Relaxed structures: amorphous SiO2/HfO2 with an oxide layer of 75% Ba and 25% In

Each slab has the added oxide between SiO2 below and HfO2 above. Learned potentials melted, quenched and relaxed it. DFT then relaxed only its middle, for up to 12 steps.

A slab (Ba6Hf24In2O105Si24), relaxed in r2SCAN:
161
Lattice="10.5 0 0 0 10.5 0 0 0 30" pbc="T T F"
O 0.125 0.099 5.47
O 0.422 7.996 5.528
O 2.744 9.601 5.677
O 8.546 9.056 5.774
O 8.246 1.367 5.895
Si 1.164 9.407 5.936
O 8.871 6.288 6.038
O 7.656 3.997 6.079
Si 9.131 0.048 6.177
Si 9.46 7.758 6.258
O 4.395 0.877 6.627
O 6.388 6.367 6.614
O 4.925 8.612 6.692
Si 7.702 5.45 6.813
Si 7.792 2.586 6.884
Si 3.871 9.848 6.862
O 3.899 6.18 7.335
O 3.931 3.467 7.438
Si 5.206 7.167 7.375
O 6.352 2.299 7.538
O 1.158 9.436 7.548
Si 4.771 2.083 7.67
O 9.299 10.493 7.807
O 9.624 7.905 7.893
O 8.867 2.793 8.096
Si 3.706 4.853 8.27
O 7.91 5.144 8.419
Si 10.282 9.322 8.354
O 3.472 9.816 8.45
O 5.641 7.363 8.94
O 2.251 5.004 8.969
O 4.45 1.598 9.183
Si 8.786 3.986 9.207
O 4.888 5.012 9.42
O 10.263 4.618 9.515
Si 3.747 0.239 9.722
O 10.163 9.31 9.965
Si 1.226 4.581 10.155
Si 5.504 6.439 10.348
O 7.381 9.515 10.397
O 2.377 0.582 10.492
O 8.063 3.376 10.472
O 1.548 3.085 10.706
O 7.069 6.039 10.786
O 4.819 10.259 10.813
Si 8.889 9.341 10.97
Ba 5.792 3.108 11.216
O 5.387 7.854 11.268
O 1.382 5.58 11.445
Si 6.052 9.303 11.357
Si 2.145 1.849 11.543
O 4.709 5.613 11.697
O 8.818 7.91 11.816
O 9.163 0.127 11.906
Si 8.06 6.46 11.955
O 9.111 5.241 12.146
O 3.487 2.071 12.36
O 1.037 1.201 12.564
O 6.285 9.76 12.869
Si 9.984 1.009 12.979
O 9.384 2.564 13.115
Si 1.507 5.752 13.057
Si 9.388 4.174 13.306
Si 4.426 5.896 13.259
Ba 3.604 10.095 13.34
O 7.334 6.554 13.437
O 2.963 5.14 13.57
O 1.294 7.237 13.588
O 0.419 4.626 13.779
O 4.419 7.344 13.879
O 5.532 4.881 14.11
O 9.814 0.242 14.366
O 8.246 4.381 14.506
Ba 8.036 8.776 14.611
Si 6.988 5.495 14.669
O 4.507 0.844 15.448
O 9.67 6.697 15.562
In 0.822 7.888 15.61
Ba 3.686 3.497 15.735
Ba 9.242 1.861 16.133
In 0.259 5.012 16.097
O 6.79 6.21 16.084
Ba 4.203 8.215 16.165
O 1.81 9.503 16.303
Si 5.756 0.933 16.424
O 6.556 2.357 16.391
O 1.087 3.111 16.367
O 6.683 10.081 16.405
O 1.924 6.269 16.485
O 5.406 0.926 18.063
O 0.234 1.012 18.119
O 5.541 4.487 18.105
O 2.756 1.112 18.208
O 8.088 4.435 18.181
O 0.263 4.694 18.22
O 0.385 7.995 18.16
O 5.632 7.993 18.182
O 8.106 8.049 18.224
O 2.825 4.432 18.275
O 8.008 1.031 18.355
Hf 6.816 6.214 18.358
O 2.921 8.034 18.38
Hf 1.531 9.81 18.389
Hf 1.464 2.769 18.468
Hf 6.761 2.84 18.531
Hf 1.608 6.329 18.608
Hf 6.852 9.687 18.577
Hf 4.199 4.488 19.747
Hf 9.488 8.016 19.732
Hf 4.076 1.004 19.758
Hf 9.447 1.008 19.79
Hf 9.402 4.573 19.777
Hf 4.289 7.997 19.824
O 5.308 2.709 19.93
O 0.039 2.8 19.916
O 5.379 6.223 19.888
O 0.082 9.773 19.915
O 5.351 9.789 19.97
O 8.035 6.238 20.109
O 0.103 6.31 20.072
O 2.776 2.742 20.216
O 8.024 2.821 20.22
O 2.868 6.235 20.229
O 8.076 9.747 20.23
O 2.785 9.834 20.168
O 3.941 1.018 21.88
O 9.193 1.02 21.891
O 3.941 4.525 21.884
O 9.192 4.522 21.892
O 3.94 8.018 21.881
O 9.193 8.017 21.891
O 1.414 1.018 22.077
O 6.665 1.02 22.081
O 1.411 4.522 22.072
O 6.666 4.52 22.082
O 1.411 8.016 22.078
O 6.665 8.02 22.084
Hf 2.53 2.771 22.359
Hf 7.783 2.769 22.372
Hf 2.531 6.27 22.364
Hf 7.783 6.271 22.375
Hf 2.529 9.768 22.361
Hf 7.781 9.77 22.373
Hf 5.191 1.018 23.466
Hf 10.448 1.018 23.472
Hf 5.195 4.52 23.469
Hf 10.449 4.519 23.473
Hf 5.19 8.019 23.47
Hf 10.446 8.017 23.476
O 3.898 2.77 23.834
O 9.153 2.769 23.846
O 3.897 6.278 23.843
O 3.898 9.771 23.834
O 9.154 9.771 23.845
O 1.096 2.772 23.889
O 6.339 2.769 23.893
O 1.095 6.265 23.896
O 6.339 6.268 23.897
O 9.15 6.275 23.852
O 1.096 9.766 23.895
O 6.34 9.77 23.897

A slab (Ba6Hf24In2O105Si24), relaxed in r2SCAN:
161
Lattice="10.5 0 0 0 10.5 0 0 0 29" pbc="T T F"
O 7.008 1.477 5.004
O 7.602 4.289 5.037
O 7.91 9.407 5.09
O 3.692 1.853 5.205
O 3.615 4.779 5.305
O 8.846 6.849 5.263
O 2.352 7.379 5.38
O 5.194 10.15 5.408
O 0.074 8.82 5.613
Si 6.789 10.482 5.649
O 2.514 9.981 5.707
Si 7.038 2.917 5.774
Si 9.007 8.393 5.816
Si 7.943 5.652 5.91
Si 3.836 0.393 5.958
Si 3.943 3.288 5.959
Si 2.973 6.073 6.127
Si 1.629 8.667 6.101
O 6.534 6.389 6.222
O 5.534 3.272 6.315
O 8.116 2.613 6.94
O 1.665 5.462 6.879
O 4.109 6.675 7.133
O 2.869 3.189 7.189
O 8.678 5.124 7.274
O 6.96 10.434 7.269
O 8.649 8.45 7.414
O 0.127 3.354 7.492
O 3.984 0.674 7.564
Si 5.672 6.67 7.553
Si 1.584 4.051 7.657
O 1.655 8.47 7.727
Si 9.042 3.619 7.788
O 6.181 8.06 8.249
Si 7.398 9.168 8.19
O 5.913 5.393 8.521
Si 4.143 1.436 9.024
O 4.963 2.874 9.055
O 1.694 4.273 9.244
O 8.644 3.293 9.292
Si 2.158 8.059 9.256
O 2.542 6.524 9.366
Si 5.38 4.344 9.643
O 2.661 1.667 9.692
O 7.813 9.567 9.694
O 3.306 9.037 9.819
O 5.008 0.429 9.961
Si 2.511 5.139 10.377
O 4.149 4.973 10.477
O 0.99 8.21 10.497
O 0.165 2.417 10.572
Si 9.438 3.448 10.672
O 6.568 4.279 10.728
O 9.722 5.047 10.833
O 8.04 7.243 10.77
O 5.668 8.445 10.83
Si 4.488 9.612 10.816
Si 1.794 2.239 10.961
Si 7.25 8.671 10.992
O 2.314 3.677 11.486
Si 8.914 6.219 11.644
O 2.009 6.032 11.729
Ba 10.065 10.248 11.659
O 8.448 3.001 11.912
Si 1.124 7.35 11.914
O 1.643 1.162 12.123
Si 7.182 4.076 12.205
O 7.696 9.46 12.292
O 4.241 9.973 12.326
O 10.086 7.064 12.38
O 7.92 5.463 12.675
O 1.694 8.229 13.145
O 6.138 3.554 13.247
Ba 3.819 4.619 13.483
Ba 6.763 1.083 13.682
Ba 5.011 8.869 14.454
Ba 1.54 1.56 14.559
O 10.348 9.288 14.626
Si 1.213 8.418 14.724
O 4.415 1.267 14.888
O 4.072 6.609 14.871
O 9.19 1.301 15.075
O 2.376 9.37 15.405
O 1.091 7.006 15.534
O 7.314 9.727 15.641
O 0.116 3.632 15.906
O 3.097 3.478 15.981
O 6.729 2.582 16.062
O 8.206 5.014 16.131
Hf 9.116 10.004 16.134
Hf 4.755 2.33 16.418
Hf 8.729 2.806 16.399
In 9.975 6.093 16.485
In 3.578 6.608 16.776
O 1.372 1.591 17.334
Hf 1.612 3.618 17.384
O 9.184 7.822 17.409
O 0.455 9.763 17.416
Hf 2.384 10.013 17.368
O 5.632 6.866 17.528
O 9.031 1.073 17.639
Hf 6.838 5.201 17.597
O 4.117 0.886 17.709
O 5.186 4.071 17.883
O 3.542 8.44 17.921
O 0.086 4.839 18.109
O 2.752 5.301 18.105
O 8.023 3.523 18.325
Hf 0.137 0.805 18.956
O 7.806 5.968 19.133
O 2.57 2.964 19.204
Hf 5.202 8.053 19.202
O 7.061 8.712 19.227
O 2 0.058 19.381
Hf 8.888 7.893 19.396
Ba 7.197 0.952 19.524
Hf 3.971 4.444 19.501
Hf 9.293 4.527 19.593
Hf 3.614 1.166 19.695
O 9.763 9.756 19.929
O 10.116 2.608 19.969
O 4.821 9.97 20.038
O 4.973 2.683 20.128
O 4.824 6.255 20.062
O 10.06 6.369 20.153
O 3.526 1.026 21.739
O 8.776 1.009 21.739
O 3.527 4.52 21.733
O 8.776 4.51 21.733
O 3.526 8.028 21.736
O 8.776 8.012 21.737
O 0.806 1.019 21.935
O 6.056 1.017 21.932
O 0.805 4.517 21.935
O 6.055 4.517 21.929
O 0.803 8.022 21.936
O 6.055 8.02 21.931
Hf 4.94 2.768 22.218
Hf 10.191 2.766 22.22
Hf 4.944 6.269 22.214
Hf 10.193 6.266 22.22
Hf 4.939 9.769 22.221
Hf 10.189 9.769 22.223
Hf 2.276 1.022 23.326
Hf 7.525 1.012 23.323
Hf 2.281 4.519 23.321
Hf 7.528 4.512 23.319
Hf 2.278 8.023 23.323
Hf 7.527 8.013 23.322
O 3.574 2.775 23.695
O 6.379 2.765 23.746
O 8.82 2.761 23.691
O 1.136 6.271 23.746
O 3.577 6.272 23.687
O 6.383 6.266 23.743
O 8.825 6.256 23.692
O 3.572 9.773 23.696
O 6.378 9.765 23.749
O 8.82 9.758 23.697
O 1.131 2.771 23.751
O 1.129 9.774 23.752

A slab (Ba6Hf24In2O105Si24), relaxed in r2SCAN:
161
Lattice="10.5 0 0 0 10.5 0 0 0 30" pbc="T T F"
O 0.666 5.363 5.415
O 9.705 2.914 5.497
O 2.442 7.147 5.784
O 10.183 0.298 5.924
O 4.953 0.424 5.855
O 7.594 1.298 5.935
O 0.193 8.203 6.021
O 2.316 9.972 6.021
Si 10.303 4.247 6.23
Si 0.956 6.766 6.238
Si 9.18 1.547 6.273
O 4.221 5.457 6.263
O 5.508 2.968 6.39
Si 6.073 1.426 6.537
O 6.653 5.391 6.528
O 4.506 8.368 6.483
Si 0.749 9.684 6.487
Si 3.874 9.891 6.558
O 9.153 5.271 6.689
Si 3.725 6.947 6.72
Si 5.353 4.503 6.907
Si 7.882 5.614 7.534
O 0.578 3.699 7.551
O 0.909 6.389 7.837
O 9.308 1.839 7.872
O 6.154 0.969 8.103
O 0.769 9.697 8.12
O 3.804 10.355 8.122
O 7.91 7.113 8.184
O 3.369 6.848 8.317
O 5.13 4.514 8.528
Si 10.492 2.656 8.647
O 7.689 4.542 8.755
O 1.204 1.643 9.025
Si 2.011 6.292 9.023
Si 4.909 0.551 9.072
Si 0.96 0.097 9.482
O 4.508 1.96 9.706
Si 6.299 4.738 9.65
O 1.466 4.92 9.735
Si 8.167 7.01 9.806
O 9.903 3.415 9.947
O 9.512 6.146 10.161
O 5.279 10.021 10.245
O 10.111 10.327 10.315
O 6.795 6.175 10.356
O 2.086 7.196 10.422
O 8.207 8.475 10.432
Si 0.024 4.84 10.522
O 2.174 0.022 10.569
O 5.795 3.852 10.919
Si 4.804 2.531 11.183
Si 8.937 9.719 11.26
O 7.949 0.534 11.431
O 4.458 7.891 11.547
Si 4.856 9.419 11.693
O 3.315 2.317 11.829
Si 3.074 6.933 11.77
Si 2.619 0.815 11.942
O 3.748 5.506 11.91
O 0.049 4.732 12.09
O 5.763 1.696 12.177
O 3.737 10.279 12.481
Si 6.854 0.575 12.657
O 9.315 9.216 12.698
O 6.161 9.574 12.66
Ba 5.998 5.975 12.941
O 1.416 0.982 12.99
Ba 9.528 2.545 13.004
O 2.361 7.506 13.093
Ba 10.382 7.02 13.222
O 7.418 0.99 14.067
O 7.869 4.225 14.07
Si 1.478 0.813 14.685
O 7.595 6.881 14.94
O 0.719 2.232 15.082
O 0.676 9.984 15.063
O 2.988 0.715 15.227
Ba 2.627 8.461 15.515
Ba 8.434 9.413 15.471
Hf 7.941 5.178 15.698
O 0.355 7.036 15.711
Ba 5.212 1.813 15.815
O 6.311 4.539 16.628
O 9.786 4.78 16.692
Si 0.554 5.938 16.831
O 6.111 10.221 16.836
O 2.079 5.378 16.871
In 0.129 2.429 17
O 9.341 0.855 17.07
O 0.203 6.412 18.365
O 8.419 8.639 18.351
O 4.183 0.897 18.544
O 1.11 1.141 18.478
O 4.353 3.488 18.464
O 0.624 3.685 18.642
Hf 6.108 4.613 18.628
O 4.023 8.847 18.573
O 0.887 9.06 18.637
O 7.92 3.414 18.683
Hf 5.83 10.156 18.713
Hf 9.598 10.316 18.736
In 2.751 4.864 18.764
O 7.601 6.014 18.949
O 7.672 0.463 19.071
Hf 9.389 4.915 19.136
O 4.798 6.067 19.104
Hf 2.526 10.282 19.085
O 2.392 6.5 20.009
Hf 7.999 7.724 20.037
Hf 0.719 7.626 20.095
Hf 4.143 7.61 20.137
Hf 7.736 2.096 20.236
Hf 4.287 2.291 20.167
Hf 0.864 2.356 20.224
O 9.676 1.215 20.264
O 6.08 8.588 20.339
O 5.873 1.108 20.443
O 9.574 6.415 20.518
O 2.557 1.133 20.574
O 2.568 3.69 20.586
O 6.049 3.669 20.559
O 9.576 8.99 20.634
O 9.589 3.691 20.708
O 2.513 8.941 20.672
O 0.798 2.533 22.299
O 4.301 2.531 22.295
O 7.8 2.535 22.294
O 0.807 7.784 22.281
O 4.301 7.782 22.292
O 7.8 7.784 22.285
O 0.806 5.058 22.484
O 4.304 5.058 22.485
O 7.804 5.062 22.483
O 0.804 10.313 22.478
O 4.306 10.309 22.491
O 7.802 10.312 22.485
Hf 2.554 3.943 22.778
Hf 6.054 3.944 22.774
Hf 9.553 3.946 22.779
Hf 2.553 9.195 22.77
Hf 6.054 9.196 22.776
Hf 9.554 9.199 22.764
Hf 0.803 1.278 23.879
Hf 4.304 1.281 23.88
Hf 7.804 1.283 23.878
Hf 0.807 6.535 23.868
Hf 4.305 6.529 23.875
Hf 7.805 6.534 23.87
O 6.051 2.575 24.249
O 2.548 7.827 24.245
O 6.057 7.824 24.247
O 9.555 7.83 24.235
O 2.55 0.133 24.299
O 6.056 0.133 24.306
O 9.556 0.135 24.296
O 2.553 2.575 24.254
O 9.547 2.579 24.256
O 2.556 5.385 24.3
O 6.055 5.383 24.298
O 9.556 5.389 24.298

A slab (Ba6Hf24In2O105Si24), relaxed in r2SCAN:
161
Lattice="10.5 0 0 0 10.5 0 0 0 30" pbc="T T F"
O 9.567 7.525 5.327
O 6.724 8.22 5.306
O 1.742 6.793 5.783
O 4.538 7.1 5.827
Si 8.147 7.855 6.095
Si 5.357 8.448 6.244
Si 0.199 6.823 6.305
O 7.968 3.675 6.476
O 10.166 5.298 6.555
Si 3.17 6.574 6.555
O 4.016 9.436 6.586
O 6.979 1.038 6.768
O 5.403 3.307 6.756
O 3.407 5.007 6.807
O 7.877 6.436 6.94
O 8.493 9.266 6.877
Si 6.842 2.643 7.104
Si 8.683 5.002 7.161
O 6.141 8.973 7.601
Si 7.304 10.127 7.589
Si 4.506 4.257 7.722
O 0.11 7.643 7.707
O 3.148 7.397 7.96
Si 3.329 9.028 8.034
O 1.824 9.548 8.284
O 5.345 5.358 8.636
O 6.963 2.756 8.713
O 3.683 3.305 8.733
O 8.854 4.557 8.734
Si 0.592 8.653 8.871
O 7.638 0.006 9.115
O 9.391 1.949 9.361
Si 8.398 3.136 9.396
O 4.172 9.455 9.35
O 10.077 9.801 9.354
Ba 1.267 1.358 9.877
Si 6.119 4.951 10.095
O 1.016 7.674 10.064
Si 8.672 9.879 10.168
Si 3.632 3.448 10.388
O 8.334 8.313 10.404
O 6.828 6.242 10.601
O 7.597 3.845 10.741
O 3.929 1.933 10.821
O 2.181 3.982 10.857
O 4.904 4.333 10.941
Si 4.349 9.032 10.951
O 5.857 8.514 11.228
Si 7.199 7.642 11.312
O 3.29 7.877 11.347
O 1.638 9.895 11.305
Si 1.679 8.309 11.425
O 8.632 0.159 11.557
O 10.046 4.302 11.816
O 6.288 1.364 11.892
O 4.253 10.232 12.047
Si 4.682 1.316 12.166
Si 1.121 3.757 12.202
Si 8.532 3.878 12.21
O 1.044 2.192 12.346
Si 7.692 0.968 12.646
O 0.892 7.837 12.718
O 8.467 2.411 12.834
O 7.73 7.442 12.81
O 7.683 4.877 13.118
O 1.678 4.68 13.388
O 4.107 1.972 13.466
Ba 1.857 0.179 13.83
O 7.525 0.22 14.015
Si 7.915 6.275 13.98
In 0.848 6.434 14.126
O 9.362 6.166 14.659
O 2.99 8.532 14.84
Ba 5.579 9.094 14.932
Ba 4.386 4.242 14.977
O 6.702 6.499 14.976
O 1.589 6.519 15.988
O 5.282 1.169 16.074
Si 2.859 7.572 16.143
O 4.228 6.671 16.215
O 2.176 0.745 16.427
Ba 7.9 1.331 16.459
O 10.451 2.185 16.873
O 6.233 4.275 16.945
O 10.2 10.072 17.047
O 3.038 3.405 17.096
In 6.153 6.399 17.065
Si 0.742 0.838 17.179
Hf 3.889 1.536 17.257
O 6.615 8.449 17.341
Ba 9.997 4.676 17.364
O 2.656 8.469 17.48
O 7.723 5.679 18.628
O 8.075 2.833 18.697
O 4.257 0.241 18.784
O 1.169 0.513 18.794
O 4.819 2.715 18.807
O 1.475 5.287 18.828
O 8.081 0.148 18.902
Hf 3.15 4.201 18.944
O 4.742 5.469 18.901
Hf 6.488 3.979 18.996
Hf 9.916 9.524 19.03
O 4.737 8.282 19.236
Hf 2.909 9.146 19.308
Hf 6.643 9.08 19.264
O 8.567 8.137 19.426
O 0.848 8.221 19.521
O 2.739 2.614 20.191
Hf 8.218 1.617 20.36
Hf 4.701 1.386 20.458
O 9.999 2.593 20.527
Hf 8.097 6.439 20.453
Hf 1.31 6.452 20.451
Hf 4.717 6.706 20.531
Hf 1.107 1.526 20.599
O 6.436 2.541 20.672
O 9.97 0 20.846
O 2.933 7.716 20.762
O 6.522 7.714 20.776
O 6.239 10.49 20.819
O 3.019 5.226 20.925
O 6.466 5.178 20.892
O 9.943 5.677 20.865
O 2.888 0.069 20.957
O 1.176 1.166 22.589
O 4.688 1.167 22.586
O 8.181 1.173 22.587
O 1.185 6.416 22.581
O 4.679 6.418 22.584
O 8.18 6.421 22.581
O 1.182 3.886 22.777
O 4.681 3.888 22.774
O 8.181 3.893 22.782
O 1.179 9.138 22.779
O 4.68 9.14 22.783
O 8.18 9.143 22.778
Hf 2.931 5.004 23.065
Hf 6.43 5.007 23.064
Hf 9.932 5.005 23.064
Hf 2.93 10.253 23.069
Hf 6.43 10.259 23.071
Hf 9.93 10.258 23.07
Hf 1.18 2.419 24.172
Hf 4.682 2.421 24.169
Hf 8.181 2.42 24.173
Hf 1.179 7.666 24.167
Hf 4.679 7.668 24.17
Hf 8.179 7.671 24.166
O 2.933 1.124 24.539
O 6.434 1.126 24.547
O 9.928 1.125 24.547
O 2.931 6.372 24.539
O 6.429 6.375 24.538
O 9.932 6.374 24.536
O 2.931 3.566 24.595
O 6.428 3.569 24.593
O 9.932 3.568 24.596
O 2.927 8.814 24.598
O 6.43 8.817 24.596
O 9.928 8.816 24.595

A slab (Ba6Hf24In2O105Si24), relaxed in r2SCAN:
161
Lattice="10.5 0 0 0 10.5 0 0 0 30" pbc="T T F"
O 8.241 4.316 5.397
O 5.349 4.508 5.53
O 0.232 5.026 5.517
O 10.277 2.437 5.919
O 2.716 5.594 5.931
O 0.695 7.567 5.987
Si 9.689 3.949 6.103
Si 6.854 4.629 6.212
O 0.072 10.287 6.165
Si 1.188 6.043 6.334
O 2.595 9.152 6.346
O 8.18 1.117 6.359
Si 3.985 4.705 6.456
O 5.634 1.477 6.579
Si 9.772 1.103 6.717
O 3.477 3.138 6.694
O 6.851 6.189 6.722
Si 0.996 9.025 6.654
O 5.046 8.304 7.159
Si 7.044 1.832 7.274
Si 4.295 1.884 7.391
O 6.988 3.467 7.364
Si 3.743 9.258 7.495
O 3.729 0.395 7.709
O 9.613 4.097 7.73
O 4.532 5.652 7.706
Si 5.669 6.847 7.661
O 0.929 5.877 7.945
O 0.747 9.041 8.264
O 9.845 1.242 8.369
O 7.288 1.22 8.77
O 4.702 2.615 8.776
Si 10.188 5.199 8.768
O 3.22 8.6 8.888
O 8.946 6.193 9.053
O 6.398 7.083 9.086
Si 1.739 8.495 9.465
Si 8.679 1.409 9.558
Si 7.725 6.713 9.976
O 3.233 4.589 10.086
O 0.509 4.705 10.095
O 1.716 7.002 10.095
Si 4.239 3.264 10.221
O 8.42 2.883 10.271
Si 1.908 5.454 10.546
O 8.772 0.194 10.613
O 1.609 9.577 10.604
O 5.719 3.52 10.839
O 8.163 8.015 10.849
O 7.463 5.414 10.938
O 3.424 2.268 11.235
Si 7.322 3.765 11.175
Si 8.659 9.408 11.633
Si 1.187 9.732 12.145
O 1.977 5.628 12.179
O 10.163 9.172 12.197
O 1.408 0.819 12.378
Si 2.577 1.92 12.631
O 7.513 3.441 12.711
O 7.654 9.7 12.845
O 2.155 8.928 13.146
O 1.709 3.206 13.152
Ba 6.126 1.351 13.391
Si 1.257 4.75 13.417
O 10.207 4.943 13.5
Ba 7.691 5.973 13.693
O 3.57 1.486 13.799
In 2.814 7.152 13.82
O 4.729 6.201 13.875
O 9.177 7.716 14.646
O 9.984 0.512 14.678
O 2.129 5.284 14.701
In 8.533 9.68 14.898
Ba 9.614 2.965 15.172
Si 4.977 6.489 15.467
O 1.217 7.551 15.542
O 7.343 2.243 15.654
O 3.784 7.638 15.744
Ba 1.579 10.252 15.726
O 6.683 10.251 15.733
O 6.45 6.9 15.83
Si 10.109 7.417 15.936
Ba 3.075 3.058 16.029
O 4.41 5.323 16.549
Si 6.588 1.181 16.569
O 9.907 5.962 16.619
O 5.069 1.714 16.803
O 0.812 2.019 16.847
O 9.9 8.773 16.834
Hf 2.337 6.385 16.884
O 1.589 4.73 17.639
Ba 5.51 8.772 17.764
O 6.913 0.852 18.158
O 3.659 6.861 18.443
O 1.224 7.263 18.354
O 1.339 10.401 18.495
O 9.298 0.117 18.649
Hf 0.091 1.672 18.606
O 3.824 3.465 18.621
O 9.483 3.54 18.584
Hf 10.355 5.434 18.629
O 4.083 0.216 18.746
Hf 5 5.236 18.671
O 6.417 3.769 18.907
O 9.238 7.157 18.854
Hf 10.42 8.897 18.912
Hf 5.189 1.902 19.003
O 6.41 6.491 19.112
O 6.796 9.016 19.926
O 1.471 2.03 19.986
Hf 2.688 0.003 20.101
Hf 7.856 0.171 20.11
Hf 8.022 3.439 20.121
Hf 2.564 3.679 20.207
O 1.316 5.325 20.192
Hf 2.547 7.19 20.161
Hf 7.827 7.293 20.211
O 1.351 8.791 20.404
O 6.657 1.784 20.474
O 4.01 5.315 20.544
O 8.882 5.284 20.535
O 9.242 1.85 20.583
O 3.841 8.771 20.609
O 9.206 8.948 20.65
O 3.905 1.898 20.673
O 2.764 0.093 22.265
O 8.014 0.095 22.267
O 2.767 3.599 22.266
O 8.016 3.593 22.266
O 2.765 7.094 22.266
O 8.015 7.097 22.266
O 0.042 0.093 22.462
O 5.295 0.095 22.463
O 0.046 3.594 22.462
O 5.294 3.594 22.464
O 0.044 7.09 22.463
O 5.294 7.096 22.461
Hf 4.183 1.844 22.747
Hf 9.431 1.844 22.748
Hf 4.18 5.345 22.749
Hf 9.431 5.342 22.749
Hf 4.18 8.845 22.748
Hf 9.43 8.841 22.748
Hf 1.517 0.092 23.849
Hf 6.769 0.094 23.853
Hf 1.518 3.593 23.852
Hf 6.768 3.594 23.853
Hf 1.518 7.091 23.852
Hf 6.766 7.095 23.851
O 2.814 1.845 24.217
O 8.065 1.847 24.224
O 2.814 5.347 24.224
O 8.062 5.345 24.221
O 2.815 8.844 24.223
O 8.066 8.844 24.224
O 0.373 1.844 24.275
O 5.622 1.844 24.278
O 0.371 5.342 24.279
O 5.621 5.346 24.276
O 0.373 8.842 24.273
O 5.623 8.847 24.275

A slab (Ba6Hf24In2O105Si24), relaxed in r2SCAN:
161
Lattice="10.5 0 0 0 10.5 0 0 0 30" pbc="T T F"
O 6.974 1.133 5.433
O 4.211 0.313 5.613
O 9.504 0.503 5.623
O 8.792 3.213 5.622
O 1.548 0.157 5.657
Si 8.408 1.641 6.021
O 10.424 8.464 6.15
Si 5.689 0.572 6.283
Si 2.854 0.858 6.329
O 9.564 5.928 6.271
Si 0.152 10.073 6.316
O 3.076 2.492 6.404
O 7.142 5.053 6.549
Si 8.686 4.574 6.568
O 6.045 9.573 6.777
Si 9.586 7.378 7.048
O 8.088 7.968 7.147
O 4.683 4.481 7.166
O 5.433 1.809 7.32
Si 4.251 2.934 7.466
Si 5.97 5.375 7.613
O 8.391 1.663 7.656
O 5.741 6.997 7.692
Si 6.633 8.383 7.69
O 2.651 0.529 7.939
O 0.504 2.255 7.994
O 0.215 10.229 7.952
O 9.149 4.119 8.062
Si 9.465 2.589 8.458
Si 1.196 0.878 8.573
O 10.138 7.206 8.581
O 3.826 2.789 9.005
O 6.43 4.784 9.049
O 6.766 9.087 9.132
O 8.248 6.48 10.019
O 1.553 1.31 10.067
O 9.372 2.316 10.065
Si 9.643 7.338 10.099
Si 2.979 2.101 10.252
Si 6.921 5.656 10.379
O 9.114 8.836 10.419
Si 7.596 9.364 10.488
O 3.925 0.832 10.71
O 5.568 6.492 10.699
O 7.793 0.459 10.76
O 0.513 7.078 10.878
O 2.656 8.922 10.982
Si 9.054 1.342 11.341
O 2.767 3.175 11.422
O 2.959 6.431 11.435
Ba 5.821 2.447 11.702
O 7.337 4.798 11.7
Si 1.839 7.604 11.662
O 6.785 8.755 11.717
Si 3.351 10.164 11.742
Si 4.486 6.205 11.898
O 10.262 0.519 12.017
O 4.728 4.75 12.487
O 8.366 2.117 12.562
O 2.317 0.356 12.723
O 4.676 9.921 12.665
O 8.791 6.803 12.864
O 4.811 7.393 13.004
Si 5.762 8.731 12.961
Si 2.481 3.316 13.089
Si 7.939 5.521 13.141
O 1.444 7.982 13.143
Si 0.851 0.82 13.243
O 1.075 2.451 13.345
O 3.766 2.541 13.751
O 8.816 4.285 13.782
O 2.243 4.697 13.855
Si 8.187 2.789 14.072
O 6.58 2.753 14.158
O 6.736 5.701 14.221
O 6.541 8.868 14.336
In 5.049 4.087 14.498
Ba 9.552 8.527 14.544
O 0.585 0.096 14.611
Ba 2.72 7.158 15.08
O 8.935 2.229 15.336
Ba 0.258 4.273 15.589
In 6.234 7.233 15.654
Ba 3.177 0.906 15.818
O 4.677 5.639 15.784
O 4.53 3.031 16.631
O 8.063 7.445 16.61
O 0.755 7.018 16.714
O 4.648 8.189 16.662
O 1.413 2.404 16.752
Hf 4.544 4.76 17.551
Ba 8.076 2.077 17.795
O 6.039 6.237 18.242
O 3.092 6.249 18.263
O 10.087 3.782 18.435
O 5.915 0.915 18.509
Hf 1.173 7.55 18.492
Hf 7.951 7.605 18.549
O 2.741 8.859 18.543
Hf 1.215 2.459 18.635
Hf 4.582 7.754 18.616
O 3.052 3.749 18.727
O 6.004 3.728 18.66
O 9.815 8.504 18.682
O 6.39 8.809 18.7
O 2.846 1.126 18.87
O 0.144 0.88 19.153
Hf 4.581 2.179 19.205
O 8.254 5.982 19.698
O 0.963 6.083 19.897
O 8.12 0.687 20.038
Hf 9.804 4.683 20.167
Hf 6.388 4.976 20.175
Hf 2.826 5.086 20.227
Hf 9.721 9.96 20.192
Hf 2.926 10.081 20.205
Hf 6.385 10.246 20.157
O 4.601 6.09 20.294
O 4.504 8.818 20.511
O 1.139 3.573 20.631
O 1.137 9.055 20.646
O 4.616 0.834 20.691
O 4.615 3.593 20.742
O 8.07 3.678 20.674
O 8.048 8.715 20.652
O 2.834 4.763 22.307
O 6.346 4.761 22.31
O 9.842 4.762 22.31
O 2.838 10.01 22.302
O 6.346 10.01 22.304
O 9.841 10.011 22.303
O 2.837 2.233 22.502
O 6.342 2.233 22.5
O 9.839 2.234 22.505
O 2.84 7.482 22.503
O 6.338 7.481 22.499
O 9.838 7.481 22.503
Hf 1.088 3.349 22.794
Hf 4.589 3.347 22.786
Hf 8.091 3.351 22.792
Hf 1.088 8.597 22.785
Hf 4.59 8.597 22.787
Hf 8.089 8.599 22.785
Hf 2.838 0.758 23.889
Hf 6.341 0.762 23.889
Hf 9.839 0.759 23.89
Hf 2.837 6.011 23.894
Hf 6.339 6.013 23.893
Hf 9.838 6.012 23.896
O 1.088 1.904 24.32
O 4.59 1.906 24.312
O 8.088 1.908 24.319
O 1.091 4.715 24.27
O 4.586 4.716 24.258
O 8.094 4.716 24.269
O 1.087 7.158 24.317
O 4.59 7.159 24.32
O 8.085 7.16 24.317
O 1.091 9.962 24.259
O 4.59 9.965 24.258
O 8.092 9.965 24.26
